Relaxed point defects in Mg3MoO6 (R-3)

Each is one defect in a periodic cell, named by the atoms that it adds and removes. Nearby atoms may have rearranged, and its site needn't be the most stable one. Unless it was free, the lattice is the bulk crystal's, which may come from another functional.

Mg in place of one O atom (Mg25Mo8O47, charge +2), loosely relaxed in r2SCAN:
80
Lattice="0 0 -10.1142 -8.6075 4.9696 -3.3714 8.6075 4.9696 -3.3714" pbc="T T T"
O 0.619 8.538 -15.665
Mg -1.334 8.151 -14.739
O -3.678 6.002 -14.119
O 4.896 5.974 -14.126
O 2.638 7.655 -14.11
O -1.116 8.784 -12.78
O -1.543 5.127 -12.407
O 0.943 6.12 -12.362
O 0.558 3.536 -12.311
Mg 5.057 5.329 -12.31
Mg -3.54 5.443 -12.196
Mg 2.134 7.759 -12.192
O 7.147 5.115 -12.14
Mo -4.385 2.545 -11.751
Mg -1.393 3.313 -11.463
Mg -0.83 6.951 -11.455
Mg 2.133 4.629 -11.375
Mg -6.538 4.713 -11.264
O -2.816 7.204 -11.254
O -5.198 6.211 -11.233
O 3.49 6.168 -11.239
O -0.71 1.414 -10.987
O 2.703 2.678 -10.774
O 5.24 3.811 -10.797
O 0.626 8.281 -10.836
O -3.461 3.819 -10.717
Mg 6.865 5.584 -10.209
Mo -4.303 7.424 -10.07
O -1.027 3.874 -9.62
O -0.65 6.477 -9.458
O 1.598 4.796 -9.438
O -6.979 4.822 -9.333
O 1.007 1.159 -9.042
O 5.236 6.018 -9.043
O 2.858 7.511 -8.966
O -3.696 6.078 -8.886
Mg 0.826 7.859 -8.886
Mg -0.742 2.165 -8.756
Mg 2.196 2.79 -8.828
Mg 5.48 3.975 -8.814
Mg -2.931 4.207 -8.819
Mo -0.012 5.024 -8.429
Mg 2.927 5.714 -7.979
Mg -5.596 5.77 -8.038
Mg -2.165 7.145 -8.022
O -4.831 3.824 -7.909
O 3.687 3.869 -7.915
O -0.907 8.708 -7.868
O -2.602 2.298 -7.839
O 0.503 3.354 -7.519
O -1.586 5.158 -7.378
O 0.949 6.26 -7.373
O 7.145 5.377 -7.243
Mo -4.266 2.464 -6.766
Mo 0.097 9.832 -6.778
O -5.266 6.116 -6.096
O 3.34 6.177 -6.085
O -2.701 7.262 -6.094
O 2.795 2.677 -5.627
O 5.229 3.733 -5.63
Mg 0.832 3.075 -5.549
O -3.43 3.693 -5.534
Mg -2.117 5.249 -5.456
Mg 1.334 6.641 -5.432
Mg 6.402 5.371 -5.345
Mo -4.299 7.428 -5.082
Mo 0.097 0.058 -4.745
Mg -5.087 4.498 -4.676
Mg 3.508 4.527 -4.685
O -7.121 4.754 -4.656
O -0.878 3.691 -4.598
O 1.504 4.782 -4.574
O -0.603 6.331 -4.53
Mg -2.304 2.316 -4.449
O 1.01 1.501 -4.06
Mo 0.015 4.923 -3.373
O -4.957 3.931 -2.763
O 3.633 3.901 -2.77
O -2.696 2.346 -2.583
Mg 1.415 1.747 -2.071

Mg in place of one O atom (Mg25Mo8O47, charge +4), loosely relaxed in r2SCAN:
80
Lattice="0 0 -10.1142 -8.6075 4.9696 -3.3714 8.6075 4.9696 -3.3714" pbc="T T T"
Mg -1.488 8.135 -14.583
O 2.463 7.686 -14.24
O 4.817 6.041 -14.126
O -3.978 5.931 -14.037
Mo -0.001 4.952 -13.448
Mg -5.899 5.835 -13.261
O -0.981 8.641 -12.768
O -1.553 5.183 -12.383
O 0.494 3.56 -12.271
O 7.145 4.902 -12.324
Mg 5.1 5.423 -12.265
O 0.883 6.172 -12.306
Mg 2.127 7.744 -12.186
Mg -3.455 5.531 -12.107
Mo -4.442 2.566 -11.849
Mg -1.448 3.34 -11.429
O -5.261 6.307 -11.406
Mg -0.804 6.998 -11.384
Mg 2.089 4.61 -11.34
O 3.413 6.156 -11.31
O -2.808 7.293 -11.216
Mg -6.419 4.704 -11.032
O -3.472 3.805 -10.779
O 2.546 2.63 -10.698
O 5.19 3.666 -10.717
O 0.554 8.465 -10.661
Mo 4.36 7.334 -10.212
O -0.932 3.615 -9.512
O -0.661 6.389 -9.47
O 1.636 4.86 -9.427
O -6.998 4.753 -9.261
O -3.713 6.003 -9.014
O 4.933 6.043 -8.977
O 2.826 7.585 -8.989
O 0.901 0.732 -8.908
Mg -2.958 4.114 -8.834
Mg 5.636 4.171 -8.797
Mg 0.868 7.763 -8.847
Mg 2.237 3.079 -8.681
Mo -0.015 4.928 -8.466
Mo 8.541 4.975 -8.285
Mg -0.734 1.929 -7.961
O -2.749 2.192 -7.985
Mg -5.669 5.691 -8.022
Mg 2.99 5.816 -8.008
Mg -2.139 7.023 -8.016
O -4.885 3.812 -7.897
O 3.774 3.947 -7.767
O -0.662 8.402 -7.619
O 0.652 3.38 -7.454
O -1.598 5.101 -7.43
O 0.958 6.186 -7.353
O 6.922 5.184 -7.335
Mo 4.348 2.525 -6.639
O -0.654 1.424 -6.063
O -5.293 6.127 -6.109
O 3.355 6.094 -6.057
O -2.725 7.15 -6.051
O -3.332 3.661 -5.7
O 2.786 2.599 -5.614
Mg 6.067 5.451 -5.613
Mg 0.766 2.921 -5.475
Mg -2.021 5.177 -5.512
O 5.258 3.649 -5.424
Mg 1.365 6.436 -5.442
Mo -4.28 7.425 -5.129
Mg -5.027 4.338 -4.956
Mg -2.176 2.214 -4.709
Mg 3.474 4.498 -4.6
O -0.523 6.407 -4.592
O -0.896 3.765 -4.53
O 1.511 4.695 -4.459
O -7.124 4.925 -4.508
O 0.884 1.342 -3.987
Mo 8.398 5.017 -3.58
O -2.871 2.429 -2.794
O -5.186 3.969 -2.773
O 3.59 3.883 -2.682
Mg 1.407 1.803 -2.187
O -0.921 1.304 -1.234

Mg in place of one O atom (Mg25Mo8O47, charge +3, atomic moments summing to 0.9 μB), loosely relaxed in r2SCAN:
80
Lattice="0 0 -10.1142 -8.6075 4.9696 -3.3714 8.6075 4.9696 -3.3714" pbc="T T T"
Mg -1.477 8.176 -14.623
O 2.464 7.676 -14.239
O 4.815 6.042 -14.124
O -4.004 5.898 -14.034
Mo 0.01 4.962 -13.454
Mg -5.933 5.814 -13.267
O -0.975 8.633 -12.768
O -1.549 5.175 -12.382
O 0.527 3.568 -12.299
Mg 5.141 5.419 -12.261
O 0.887 6.177 -12.301
O 7.12 4.946 -12.244
Mg 2.134 7.746 -12.192
Mg -3.456 5.522 -12.119
Mg -1.438 3.34 -11.431
O -5.238 6.281 -11.385
Mg -0.794 7.001 -11.383
Mg 2.1 4.604 -11.338
O 3.427 6.147 -11.32
O -2.804 7.282 -11.209
Mg -6.438 4.696 -11.041
O -3.464 3.812 -10.793
O 2.537 2.616 -10.698
O 5.183 3.634 -10.694
O 0.556 8.469 -10.657
Mo 4.353 7.339 -10.213
O -0.941 3.636 -9.523
O -0.649 6.392 -9.476
O 1.64 4.83 -9.429
O -7.002 4.756 -9.26
O -3.692 6.027 -8.979
O 4.937 6.032 -8.993
O 2.818 7.557 -9.013
O 0.931 0.77 -8.859
Mg -2.952 4.13 -8.841
Mg 5.636 4.162 -8.798
Mg 0.859 7.864 -8.773
Mg 2.203 3.041 -8.674
Mo -0.02 4.94 -8.473
Mo 8.537 4.968 -8.279
Mg -0.736 1.851 -7.958
O -2.749 2.235 -7.965
Mg -5.656 5.693 -8.034
Mg 2.971 5.79 -8.022
Mg -2.112 7.076 -7.982
O -4.891 3.817 -7.912
O 3.766 3.924 -7.786
O -0.678 8.417 -7.606
O 0.632 3.372 -7.456
O -1.586 5.111 -7.418
O 0.971 6.177 -7.361
O 6.912 5.168 -7.337
Mo 4.342 2.515 -6.644
O -5.29 6.145 -6.135
O 3.345 6.088 -6.065
O -0.672 1.426 -6.043
O -2.733 7.114 -6.02
O -3.352 3.665 -5.682
O 2.779 2.599 -5.622
Mg 6.113 5.437 -5.584
Mg 0.751 2.914 -5.486
Mg -2.032 5.171 -5.508
Mg 1.363 6.452 -5.456
O 5.233 3.665 -5.445
Mo -4.293 7.41 -5.111
Mo 4.173 7.525 -5.12
Mg -5.068 4.332 -4.964
Mg -2.181 2.206 -4.72
Mg 3.478 4.493 -4.594
O -7.063 4.891 -4.552
O -0.519 6.415 -4.582
O -0.904 3.765 -4.524
O 1.513 4.709 -4.477
O 0.879 1.345 -3.999
O -2.887 2.412 -2.814
O -5.194 3.949 -2.764
O 3.61 3.889 -2.674
Mg 1.391 1.757 -2.177
O -0.903 1.364 -1.303
Mo -0.205 0.148 -0.209

Mo in place of one O atom (Mg24Mo9O47, charge +2, atomic moments summing to 1.8 μB), loosely relaxed in r2SCAN:
80
Lattice="0 0 -10.1142 -8.6075 4.9696 -3.3714 8.6075 4.9696 -3.3714" pbc="T T T"
O 0.77 8.651 -15.657
Mo 4.311 7.365 -15.102
Mg -1.389 8.259 -14.82
O -3.733 5.981 -14.147
O 5.038 5.982 -14.082
O 2.732 7.549 -14.065
Mo -8.52 5.007 -13.432
O -0.969 8.623 -12.908
O 3.619 4.013 -12.822
O -1.565 5.191 -12.364
O 7.206 5.209 -12.269
O 0.866 6.187 -12.319
O 0.597 3.594 -12.25
Mg -3.575 5.436 -12.238
Mg 2.119 7.772 -12.167
Mg 5.103 5.442 -12.147
Mo -0.064 9.887 -11.88
Mg -1.564 3.323 -11.604
Mg 2.171 4.744 -11.526
Mg -0.775 6.95 -11.368
Mg -6.271 4.532 -11.317
O -2.748 7.333 -11.302
O -5.164 6.201 -11.216
O 3.362 6.251 -11.222
O 2.558 2.486 -10.892
O -3.372 3.794 -10.777
O 5.236 3.807 -10.819
O 0.629 8.46 -10.787
Mo 0.679 2.619 -10.266
Mo -4.129 7.467 -10.091
O -0.95 3.54 -9.542
O 1.467 4.407 -9.463
O -7.037 4.74 -9.518
O -0.618 6.44 -9.427
O -3.629 6.075 -8.96
O 4.938 6.098 -8.972
Mg -2.978 4.159 -8.862
Mg 5.595 4.2 -8.912
O 2.782 7.6 -8.926
Mg 0.8 8.039 -8.861
Mo 0.015 5.061 -8.293
Mg -5.682 5.77 -8.195
Mg 2.174 2.806 -8.05
Mg -2.139 7.201 -7.972
O -0.881 8.799 -7.952
Mg -0.933 2.03 -7.916
O -2.859 2.338 -7.92
O -4.953 3.898 -7.913
O 3.792 3.926 -7.874
Mg 3.166 5.824 -7.946
O -1.643 5.112 -7.438
O 7.031 5.097 -7.389
O 1.059 6.239 -7.386
O 0.46 3.497 -7.26
Mo -4.346 2.545 -6.75
O -5.185 6.22 -6.292
O -0.74 1.456 -6.067
O -2.674 7.26 -6.079
O 3.326 6.087 -6.005
O 2.762 2.684 -5.773
O -3.43 3.734 -5.588
O 5.215 3.699 -5.496
Mg -2.2 5.302 -5.473
Mg 6.528 5.266 -5.453
Mg 0.742 2.924 -5.371
Mg 1.391 6.687 -5.4
Mg -2.19 2.137 -4.664
Mg 3.465 4.429 -4.654
Mg -5.088 4.444 -4.58
O -7.046 4.815 -4.586
O -0.58 6.379 -4.594
O 1.478 4.759 -4.487
O -0.945 3.72 -4.439
O 0.99 1.308 -4.185
Mo -0.05 5.016 -3.409
O -2.751 2.231 -2.749
O -4.933 3.886 -2.688
Mg 1.478 1.5 -2.39
Mo 4.273 2.467 -1.735
O -0.583 1.477 -1.246

Mo in place of one O atom (Mg24Mo9O47, charge +4), loosely relaxed in r2SCAN:
80
Lattice="0 0 -10.1142 -8.6075 4.9696 -3.3714 8.6075 4.9696 -3.3714" pbc="T T T"
O 0.697 8.521 -15.738
Mg -1.255 8.081 -14.932
O -3.612 6.009 -14.165
O 4.914 5.933 -14.094
O 2.679 7.631 -14.113
Mo 0.008 4.938 -13.432
O -0.873 8.587 -12.964
O 0.65 3.525 -12.271
O -1.534 5.093 -12.331
Mg 5.01 5.444 -12.253
O 0.858 6.162 -12.292
Mg -3.504 5.473 -12.223
Mg 2.187 7.636 -12.232
O 7.305 5.178 -12.079
Mo -4.331 2.507 -11.722
Mg -6.369 4.682 -11.482
Mg -1.349 3.265 -11.372
Mg -0.891 6.975 -11.429
O -2.877 7.363 -11.391
Mg 2.123 4.632 -11.334
O 3.376 6.228 -11.3
O -5.147 6.244 -11.242
O 5.54 3.967 -10.936
O 0.535 8.415 -10.821
O -3.413 3.766 -10.693
O 3.218 2.97 -10.436
Mo -4.279 7.454 -10.065
Mo 4.185 7.46 -10.084
Mo 6.761 5.346 -9.966
O -6.858 4.867 -9.561
O -1.035 3.706 -9.469
O 1.524 4.768 -9.419
O -0.678 6.459 -9.449
Mg 4.742 3.731 -9.2
O 1.063 1.236 -9.1
O 4.948 5.918 -9.058
O -3.677 6.089 -8.905
O 2.751 7.478 -8.943
Mg -2.927 4.219 -8.813
Mg 0.734 7.917 -8.85
Mg 2.111 2.829 -8.695
Mo -8.341 4.932 -8.542
Mo -0.047 5.012 -8.4
Mg -0.676 2.134 -8.338
Mg -5.542 5.819 -8.005
Mg -2.144 7.15 -8.04
O -4.844 3.833 -7.919
Mg 2.837 5.727 -7.893
O -0.92 8.726 -7.848
O -2.703 2.056 -7.675
O 3.494 3.894 -7.73
O 0.54 3.399 -7.365
O -1.654 5.132 -7.38
O 0.888 6.214 -7.314
O 3.338 6.203 -6.055
O -2.695 7.268 -6.112
O -5.366 6.199 -6.011
O 5.291 3.743 -5.665
O 2.856 2.675 -5.517
O -3.5 3.697 -5.531
Mg 0.903 3.129 -5.428
Mg -2.106 5.237 -5.442
Mg 1.362 6.622 -5.392
Mg 6.406 5.319 -5.232
Mo -4.292 7.43 -5.165
O -1.401 0.833 -4.745
Mg 3.525 4.52 -4.674
Mg -5.092 4.567 -4.585
O -7.094 4.747 -4.633
O -0.869 3.706 -4.53
O 1.544 4.803 -4.456
O -0.574 6.286 -4.542
Mg -2.395 2.469 -4.42
O 1.04 1.342 -4.152
Mo -8.497 4.926 -3.373
O 3.626 3.918 -2.723
O -4.885 3.959 -2.723
O -2.662 2.222 -2.569
Mg 1.163 1.615 -2.215
O -0.635 1.366 -1.058

Mo in place of one O atom (Mg24Mo9O47, charge +6), loosely relaxed in r2SCAN:
80
Lattice="0 0 -10.1142 -8.6075 4.9696 -3.3714 8.6075 4.9696 -3.3714" pbc="T T T"
Mg -1.32 8.243 -14.852
O -3.58 6.097 -14.175
O 2.615 7.637 -14.165
O 4.872 6.031 -13.951
Mo 0.138 5.161 -13.277
O -0.962 9.208 -13.093
O 7.123 5.087 -12.497
O 0.583 3.602 -12.358
O -1.46 5.123 -12.277
Mg -3.417 5.505 -12.298
Mg 2.124 7.951 -12.276
O 0.995 6.272 -12.172
Mg 5.154 5.317 -12.132
Mg -1.28 3.248 -11.452
Mg -6.389 4.683 -11.516
Mo -4.25 2.562 -11.402
Mg 2.24 4.487 -11.332
O -5.031 6.223 -11.318
Mg -0.704 7.106 -11.271
O -2.602 7.404 -11.3
O 3.518 6.095 -11.129
O 2.727 2.546 -10.973
O 0.65 8.574 -10.976
O 5.277 3.785 -10.86
O -3.349 3.83 -10.531
Mo -4.161 7.502 -10.199
Mo 4.111 7.444 -10.061
O -6.733 4.859 -9.552
O -0.987 3.583 -9.356
O 1.506 4.469 -9.389
O -0.335 6.524 -9.351
O 1.013 1.135 -9.096
Mg 2.455 2.56 -9.075
Mg 0.912 8.218 -9.095
Mg 5.634 4.162 -8.977
O -3.598 6.144 -8.989
O 5.107 6.167 -8.755
O 2.727 7.231 -8.829
Mg -2.952 4.26 -8.63
Mo -0.086 4.96 -8.514
Mg -0.803 1.827 -8.405
Mg -5.549 5.899 -8.186
O 3.815 3.789 -8.144
Mg -2.152 7.305 -8.068
O -0.812 8.773 -8.149
O -4.844 3.795 -7.892
Mg 2.757 5.347 -7.866
O 7.148 5.548 -7.525
O -2.598 2.272 -7.388
O -1.596 5.132 -7.4
O 0.94 5.003 -6.971
Mo 0.056 9.86 -6.881
O -0.086 1.9 -6.603
O -5.098 6.173 -6.275
O -2.566 7.297 -6.167
O 3.326 6.178 -6.121
O 2.905 2.83 -5.771
O 0.622 8.406 -5.824
O 5.28 3.838 -5.695
Mg 6.576 5.384 -5.621
Mo -1.667 2.002 -5.454
Mg 1.021 3.279 -5.536
Mg 1.405 6.576 -5.475
O -3.7 3.739 -5.43
Mg -2.201 5.288 -5.431
Mo 0.222 0.239 -5.297
Mo -4.211 7.483 -5.282
O -1.049 3.519 -4.735
Mg 3.586 4.556 -4.738
O -7.037 4.832 -4.734
Mg -5.116 4.927 -4.519
O -0.621 6.273 -4.461
O 1.525 4.822 -4.364
O 1.076 1.515 -4.215
Mg -4.216 2.449 -3.918
O 3.698 3.987 -2.795
O -4.849 3.958 -2.713
O -2.803 2.328 -2.545
Mg 1.337 1.734 -2.212
O -0.57 1.408 -1.175

Mo in place of one O atom (Mg24Mo9O47, charge +8), loosely relaxed in r2SCAN:
80
Lattice="0 0 -10.1142 -8.6075 4.9696 -3.3714 8.6075 4.9696 -3.3714" pbc="T T T"
O 0.641 8.441 -15.723
Mo 4.298 7.377 -14.954
Mg -1.322 8.188 -14.992
O 2.619 7.728 -14.155
O -3.616 5.997 -14.149
O 4.866 5.981 -13.965
Mo 0.155 5.073 -13.287
O 7.203 5.032 -12.465
O 0.623 3.53 -12.375
O -1.478 5.044 -12.356
Mg -3.497 5.359 -12.259
Mg 2.005 7.895 -12.311
Mg 5.267 5.311 -12.156
O 1.035 6.127 -12.133
Mg -1.29 3.18 -11.502
Mg 2.21 4.489 -11.31
Mg -6.533 4.707 -11.281
O -2.736 7.307 -11.33
O -5.099 6.133 -11.236
Mg -0.882 6.765 -11.2
O -0.433 1.41 -11.054
O 3.61 5.933 -11.093
O 0.475 8.336 -10.965
O 2.797 2.65 -10.784
O 5.485 3.736 -10.76
O -3.487 3.825 -10.762
Mo 4 7.325 -10.081
Mo -4.189 7.416 -10.15
O -1.054 3.782 -9.602
O -7.134 4.832 -9.393
O 1.526 4.515 -9.308
O -0.647 6.437 -9.269
O 1.121 1.075 -9.068
O 5.358 6.411 -9.013
Mg 0.765 8.004 -9.018
Mg -0.693 1.938 -8.917
Mg 2.414 2.575 -8.895
Mg -3.009 4.183 -8.898
O -3.604 6.067 -8.927
O 2.673 7.258 -8.905
Mg 5.496 4.277 -8.848
Mo -0.033 4.915 -8.482
O -2.657 2.336 -7.968
O 3.737 3.852 -7.956
Mg -5.453 5.808 -8.029
Mg -2.214 7.277 -8.041
O -0.823 8.716 -8.046
O -5.014 3.707 -7.882
Mg 2.751 5.514 -7.722
O 6.998 4.882 -7.554
O 0.083 3.123 -7.318
O -1.696 4.709 -7.25
O 0.807 5.777 -7.109
Mo 0.177 9.75 -6.828
Mo -1.665 2.835 -6.453
O -0.729 1.194 -6.246
O -5.217 6.186 -6.113
O -2.617 7.238 -6.145
O 3.325 6.093 -5.969
O -3.45 3.79 -5.771
O 2.855 2.625 -5.635
O 5.229 3.712 -5.615
Mg 6.564 5.206 -5.47
Mg 1 3.032 -5.435
Mg -2.151 5.46 -5.383
Mg 1.394 6.611 -5.374
Mo -4.229 7.474 -5.105
Mo 0.044 0.15 -4.825
O -1.116 3.518 -4.81
Mg 3.552 4.439 -4.655
O -7.018 4.659 -4.721
Mg -5.052 4.695 -4.635
O 1.434 4.719 -4.484
O -0.58 6.348 -4.365
Mg -3.089 2.721 -4.053
O 0.856 1.392 -3.894
O -4.512 3.672 -3.012
O 3.73 3.935 -2.708
O -2.546 2.066 -2.422
Mg 1.429 1.706 -1.955

Mo in place of one O atom (Mg24Mo9O47, charge +3, atomic moments summing to 0.9 μB), loosely relaxed in r2SCAN:
80
Lattice="0 0 -10.1142 -8.6075 4.9696 -3.3714 8.6075 4.9696 -3.3714" pbc="T T T"
O 0.775 8.677 -15.604
Mo 4.33 7.369 -15.077
Mg -1.307 8.278 -14.782
O -3.838 6.045 -14.15
O 5.018 5.953 -14.071
O 2.757 7.561 -14.044
Mo -0.043 5.043 -13.521
Mo -8.52 4.98 -13.403
O -1 8.614 -12.878
O 3.59 3.963 -12.794
O -1.596 5.227 -12.421
O 0.538 3.628 -12.305
O 0.858 6.208 -12.331
O 7.155 5.168 -12.242
Mg -3.598 5.461 -12.239
Mg 2.118 7.783 -12.152
Mg 5.099 5.46 -12.128
Mo -0.071 9.894 -11.868
Mg -1.548 3.354 -11.658
Mg 2.152 4.72 -11.499
Mg -0.781 6.979 -11.38
Mg -6.245 4.534 -11.293
O -2.761 7.324 -11.286
O -5.18 6.217 -11.211
O 3.356 6.24 -11.218
O 2.381 2.48 -10.879
O -3.332 3.788 -10.768
O 5.188 3.753 -10.828
O 0.634 8.461 -10.793
Mo 0.657 2.581 -10.263
Mo -4.139 7.479 -10.081
O -0.898 3.489 -9.563
O -7.045 4.736 -9.514
O 1.478 4.402 -9.426
O -0.593 6.412 -9.45
O -3.652 6.079 -8.95
O 4.958 6.095 -8.98
Mg -2.984 4.168 -8.852
Mg 5.59 4.192 -8.919
O 2.787 7.575 -8.917
Mg 0.812 8.056 -8.873
Mo 0.062 5.073 -8.286
Mg -5.701 5.774 -8.221
Mg -2.079 7.18 -8.064
Mg 2.16 2.825 -8.003
Mg -0.954 1.994 -7.91
O -2.864 2.353 -7.919
O -4.96 3.909 -7.889
O 3.796 3.932 -7.865
Mg 3.205 5.831 -7.93
O -0.87 8.786 -7.949
O -1.636 5.11 -7.483
O 7.047 5.102 -7.364
O 1.046 6.26 -7.366
O 0.433 3.517 -7.242
Mo -4.354 2.545 -6.745
O -5.203 6.26 -6.283
O -0.746 1.445 -6.064
O -2.628 7.238 -6.141
O 3.329 6.109 -5.998
O 2.748 2.707 -5.777
O -3.447 3.746 -5.572
O 5.215 3.695 -5.489
Mg -2.092 5.19 -5.519
Mg 0.736 2.944 -5.352
Mg 6.535 5.258 -5.43
Mg 1.41 6.704 -5.391
Mo -4.191 7.411 -5.241
Mg 3.461 4.446 -4.653
Mg -2.187 2.138 -4.649
Mg -5.114 4.42 -4.556
O -7.053 4.791 -4.619
O -0.585 6.388 -4.637
O -0.949 3.741 -4.475
O 1.482 4.785 -4.484
O 0.995 1.317 -4.202
O -2.734 2.217 -2.727
O -4.913 3.898 -2.666
Mg 1.453 1.463 -2.408
O -0.523 1.483 -1.255

Mo in place of one O atom (Mg24Mo9O47, charge +1, atomic moments summing to 0.9 μB), loosely relaxed in r2SCAN:
80
Lattice="0 0 -10.1142 -8.6075 4.9696 -3.3714 8.6075 4.9696 -3.3714" pbc="T T T"
O 0.782 8.68 -15.641
Mg -1.375 8.273 -14.859
O 5.041 5.991 -14.09
O 2.742 7.552 -14.067
O -0.979 8.636 -12.925
O 3.624 4.029 -12.835
O -1.557 5.201 -12.357
O 0.596 3.602 -12.257
O 0.878 6.187 -12.316
O 7.16 5.194 -12.247
Mg -3.566 5.438 -12.245
Mg 5.105 5.422 -12.158
Mg 2.124 7.771 -12.169
Mo -0.071 9.88 -11.883
Mg -1.553 3.342 -11.596
Mg 2.181 4.732 -11.512
Mg -0.773 6.935 -11.363
Mg -6.271 4.536 -11.321
O -2.743 7.341 -11.299
O -5.153 6.196 -11.209
O 3.368 6.247 -11.23
O 2.571 2.471 -10.895
O -3.365 3.801 -10.777
O 5.197 3.794 -10.792
O 0.618 8.455 -10.796
Mo 0.692 2.608 -10.264
Mo -4.123 7.466 -10.081
Mo 0.111 0.106 -10.039
O -0.947 3.578 -9.515
O 1.481 4.403 -9.459
O -7.034 4.741 -9.514
O -0.62 6.443 -9.422
O -3.615 6.078 -8.952
O 4.931 6.093 -8.96
Mg -2.984 4.154 -8.855
Mg 5.592 4.201 -8.903
O 2.77 7.577 -8.948
Mg 0.773 8.045 -8.838
Mo -0.02 5.037 -8.301
Mg -5.684 5.77 -8.191
Mg 2.172 2.794 -8.066
Mg 3.121 5.802 -7.96
Mg -0.936 1.994 -7.94
O -2.862 2.339 -7.914
O -4.954 3.899 -7.914
O 3.786 3.917 -7.869
Mg -2.123 7.224 -7.946
O -0.885 8.794 -7.935
O -1.652 5.112 -7.412
O 7.031 5.098 -7.383
O 1.059 6.216 -7.393
O 0.474 3.487 -7.256
Mo -4.351 2.536 -6.744
O -5.192 6.237 -6.306
O -0.748 1.455 -6.068
O -2.673 7.262 -6.064
O 3.335 6.095 -6.019
O 2.769 2.678 -5.766
O -3.438 3.727 -5.585
O 5.214 3.709 -5.501
Mg 0.74 2.923 -5.379
Mg -2.216 5.315 -5.446
Mg 6.558 5.253 -5.427
Mg 1.379 6.709 -5.428
Mo 4.318 7.367 -5.001
Mg -2.19 2.14 -4.665
Mg 3.47 4.435 -4.652
O -7.05 4.783 -4.655
Mg -5.105 4.448 -4.584
O -0.569 6.389 -4.584
O 1.485 4.767 -4.504
O -0.947 3.732 -4.446
O 0.983 1.313 -4.193
O -3.713 5.95 -4.043
Mo -0.03 5.014 -3.412
O -2.74 2.242 -2.749
O -4.93 3.889 -2.693
Mg 1.47 1.464 -2.392
Mo 4.257 2.464 -1.719
O -0.579 1.496 -1.26

Mo in place of one O atom (Mg24Mo9O47, charge +5, atomic moments summing to 0.9 μB), loosely relaxed in r2SCAN:
80
Lattice="0 0 -10.1142 -8.6075 4.9696 -3.3714 8.6075 4.9696 -3.3714" pbc="T T T"
O 0.698 8.532 -15.727
Mg -1.255 8.098 -14.913
O -3.612 6.023 -14.162
O 4.913 5.937 -14.098
O 2.68 7.636 -14.125
Mo 0.016 4.953 -13.427
O -0.913 8.63 -12.931
O 0.648 3.534 -12.268
O -1.534 5.103 -12.339
Mg 5.018 5.425 -12.276
O 0.869 6.167 -12.275
Mg -3.507 5.468 -12.211
Mg 2.205 7.631 -12.247
O 7.313 5.192 -12.055
Mo -4.326 2.503 -11.734
Mg -6.35 4.668 -11.464
Mg -1.352 3.274 -11.394
Mg -0.899 6.962 -11.418
O -2.886 7.354 -11.38
Mg 2.121 4.629 -11.32
O 3.412 6.226 -11.295
O -5.155 6.242 -11.231
O 5.535 3.989 -10.899
O 0.539 8.417 -10.812
O -3.419 3.766 -10.7
O 3.201 2.951 -10.447
Mo 4.172 7.444 -10.066
Mo -4.279 7.451 -10.051
Mo 6.705 5.371 -10.02
O -1.041 3.753 -9.506
O -6.867 4.848 -9.545
O 1.531 4.771 -9.402
O -0.682 6.469 -9.439
Mg 4.707 3.683 -9.199
O 1.077 1.218 -9.135
O 4.933 5.905 -9.039
O -3.684 6.084 -8.891
O 2.751 7.476 -8.942
Mg 0.725 7.88 -8.857
Mg -2.928 4.229 -8.82
Mg 2.102 2.817 -8.677
Mg -0.685 2.147 -8.467
Mo -8.339 4.926 -8.519
Mo -0.052 5.012 -8.396
Mg -5.539 5.809 -8.017
Mg -2.155 7.146 -8.028
O -4.844 3.816 -7.901
Mg 2.835 5.712 -7.881
O -0.921 8.724 -7.807
O -2.65 2.082 -7.661
O 3.484 3.882 -7.716
O 0.503 3.351 -7.388
O -1.648 5.14 -7.372
O 0.89 6.206 -7.308
O 3.34 6.202 -6.057
O -2.706 7.284 -6.096
O -5.381 6.179 -6.02
O 5.296 3.737 -5.654
O -3.495 3.694 -5.551
O 2.848 2.67 -5.508
Mg 0.9 3.155 -5.441
Mg -2.084 5.244 -5.435
Mg 1.368 6.625 -5.385
Mg 6.405 5.322 -5.215
Mo -4.32 7.399 -5.181
O -1.375 0.886 -4.832
Mg 3.526 4.518 -4.672
O -7.086 4.728 -4.664
Mg -5.076 4.558 -4.584
O -0.863 3.727 -4.535
O -0.564 6.309 -4.528
Mg -2.382 2.491 -4.418
O 1.551 4.81 -4.45
O 1.021 1.341 -4.151
Mo -8.439 4.901 -3.407
O 3.646 3.918 -2.709
O -4.877 3.959 -2.734
O -2.649 2.214 -2.573
Mg 1.152 1.638 -2.218
O -0.631 1.364 -1.031
